Relaxed structures: Ia-3 Dy2O3(110) on Cmc21 Rb2S3(100)

2 cells of Dy2O3(110) on 2 of Rb2S3(100), with [001] along [010]; the film is strained by +2.2% and −1.9% in the plane and +0.1% along its normal. The learned potential PET-MAD placed the film on the substrate, for up to three pairs of terminations. DFT then relaxed up to 6 Å on each side of the interface, with the rest of the substrate held and the rest of the film rigid, and the same atoms of each slab alone.

The strained slab of Ia-3 Dy2O3(110) alone (80 Dy and 120 O atoms), relaxed in r2SCAN+rVV10:
200
Lattice="0 10.3684 0 -15.2767 0 0 0 0 30.24" pbc="T T F"
O -10.754 0.854 6.515
O -3.116 6.038 6.515
O -7.131 1.626 6.618
Dy -0.84 2.364 6.59
O -14.314 3.634 6.645
O -14.769 6.81 6.618
Dy -8.478 7.549 6.59
O -6.676 8.818 6.645
O -14.655 0.887 6.841
O -2.891 1.504 6.794
Dy -12.635 2.107 6.774
Dy -5.024 2.083 6.807
O -7.017 6.071 6.841
O -10.53 6.688 6.794
Dy -12.663 7.267 6.807
Dy -4.996 7.291 6.774
O -11.091 3.585 6.935
O -3.452 8.769 6.935
Dy -9.187 2.385 6.963
Dy -1.549 7.569 6.963
O -4.949 3.689 8.168
Dy -14.807 5.082 8.188
O -12.588 8.873 8.168
Dy -7.168 10.266 8.188
O -1.325 3.563 8.3
O -8.964 8.748 8.3
Dy -10.692 5.068 8.433
Dy -3.054 10.251 8.433
O -8.695 4.049 8.45
Dy -3.118 5.018 8.462
O -1.057 9.233 8.45
Dy -10.757 10.202 8.462
O -5.14 0.883 8.571
O -12.779 6.067 8.57
Dy -6.704 5.011 8.748
Dy -14.342 10.195 8.748
O -8.997 1.209 8.798
O -12.506 1.293 8.778
O -1.358 6.393 8.798
O -4.867 6.477 8.778
Dy -4.747 2.462 10.185
O -10.979 3.576 10.241
O -14.484 4.081 10.21
Dy -12.385 7.647 10.185
O -3.341 8.761 10.24
O -6.845 9.265 10.21
O -2.793 1.229 10.334
O -10.431 6.413 10.334
O -14.889 1.216 10.447
Dy -8.861 2.818 10.392
Dy -1.191 2.797 10.402
O -7.25 6.401 10.447
Dy -8.83 7.981 10.402
Dy -1.222 8.003 10.392
O -6.699 3.545 10.546
O -3.199 4.038 10.528
O -14.337 8.729 10.546
O -10.837 9.222 10.528
Dy -12.912 2.487 10.617
Dy -5.273 7.671 10.617
O -8.748 1.22 11.94
O -1.109 6.404 11.94
O -5.173 1.345 12.028
Dy -10.996 5.05 12.021
O -12.811 6.529 12.028
Dy -3.358 10.235 12.021
O -12.516 0.866 12.166
O -4.877 6.051 12.166
O -8.984 4.074 12.34
Dy -14.568 5.063 12.252
Dy -6.929 5.061 12.252
O -1.345 9.258 12.34
Dy -14.567 10.245 12.252
Dy -6.93 10.247 12.252
O -1.048 3.596 12.475
Dy -2.863 5.074 12.484
O -8.686 8.78 12.475
Dy -10.501 10.259 12.484
O -12.754 3.72 12.563
O -5.115 8.904 12.563
Dy -8.59 2.469 13.888
Dy -0.951 7.653 13.888
O -3.036 0.892 13.977
O -14.798 1.377 13.973
O -10.675 6.076 13.977
O -7.16 6.561 13.973
Dy -12.66 2.125 14.124
Dy -5.021 2.142 14.123
O -6.613 3.721 14.055
Dy -12.659 7.326 14.123
Dy -5.022 7.31 14.124
O -14.251 8.905 14.055
O -3.426 3.722 14.193
O -11.065 8.906 14.193
O -7.002 0.889 14.271
O -10.517 1.377 14.273
O -14.641 6.073 14.271
O -2.879 6.561 14.273
Dy -1.451 2.47 14.359
Dy -9.09 7.654 14.359
O -12.565 3.719 15.683
O -4.926 8.903 15.683
O -8.992 3.595 15.771
Dy -7.175 5.071 15.763
O -1.354 8.78 15.771
Dy -14.813 10.255 15.763
O -1.059 4.077 15.908
O -8.697 9.261 15.908
Dy -10.747 5.062 15.995
Dy -3.111 5.065 15.995
Dy -10.749 10.249 15.995
Dy -3.109 10.246 15.995
O -12.803 0.867 16.083
O -5.164 6.051 16.083
O -4.864 1.344 16.219
Dy -14.319 5.053 16.226
O -12.503 6.528 16.219
Dy -6.681 10.237 16.226
O -1.293 1.222 16.305
O -8.931 6.406 16.305
Dy -12.407 2.473 17.631
Dy -4.768 7.657 17.631
O -3.343 3.566 17.716
O -6.857 4.049 17.718
O -10.982 8.751 17.716
O -14.495 9.233 17.718
O -10.433 1.219 17.799
O -2.795 6.403 17.799
O -7.245 1.217 17.936
Dy -8.839 2.797 17.867
Dy -1.199 2.816 17.865
O -14.883 6.401 17.936
Dy -8.837 8.001 17.865
Dy -1.2 7.982 17.867
O -14.337 3.563 18.016
O -10.822 4.049 18.013
O -6.699 8.747 18.016
O -3.184 9.233 18.013
Dy -5.271 2.47 18.101
Dy -12.909 7.654 18.101
O -1.12 1.221 19.422
O -8.758 6.405 19.422
O -12.8 1.357 19.52
Dy -3.365 5.058 19.52
O -5.162 6.541 19.52
Dy -11.003 10.242 19.52
O -4.879 0.855 19.666
Dy -14.573 5.07 19.732
Dy -6.919 5.063 19.723
O -12.518 6.04 19.666
Dy -14.558 10.248 19.723
Dy -6.935 10.254 19.732
O -1.351 4.085 19.809
O -8.989 9.269 19.809
Dy -10.484 5.078 19.94
Dy -2.846 10.262 19.94
O -8.681 3.597 19.983
O -1.043 8.782 19.983
O -5.12 3.701 20.06
O -12.758 8.885 20.06
Dy -0.945 2.511 21.393
Dy -8.584 7.695 21.393
O -10.67 0.932 21.47
O -7.18 1.369 21.501
O -14.277 3.721 21.503
O -3.031 6.116 21.47
O -14.818 6.553 21.501
O -6.639 8.906 21.503
Dy -12.649 2.192 21.646
Dy -5.011 7.376 21.646
O -14.608 0.898 21.727
Dy -5.051 2.108 21.698
O -11.017 3.763 21.737
O -6.969 6.082 21.727
Dy -12.69 7.292 21.698
O -3.378 8.947 21.737
O -2.89 1.385 21.759
O -10.528 6.569 21.759
Dy -9.043 2.55 22.01
Dy -1.404 7.734 22.01
O -4.967 3.748 23.143
O -12.605 8.933 23.143
O -1.383 3.647 23.19
Dy -14.901 5.11 23.205
O -9.022 8.831 23.19
Dy -7.263 10.294 23.205
Dy -10.731 5.15 23.334
Dy -3.093 10.335 23.334
O -8.671 4.311 23.44
Dy -3.073 5.11 23.385
O -1.033 9.495 23.44
Dy -10.711 10.294 23.385
O -5.156 0.553 23.486
O -12.795 5.737 23.486
Dy -6.554 5.071 23.551
Dy -14.193 10.255 23.551
O -8.958 1.189 23.735
O -12.557 1.326 23.678
O -1.319 6.373 23.735
O -4.919 6.51 23.678
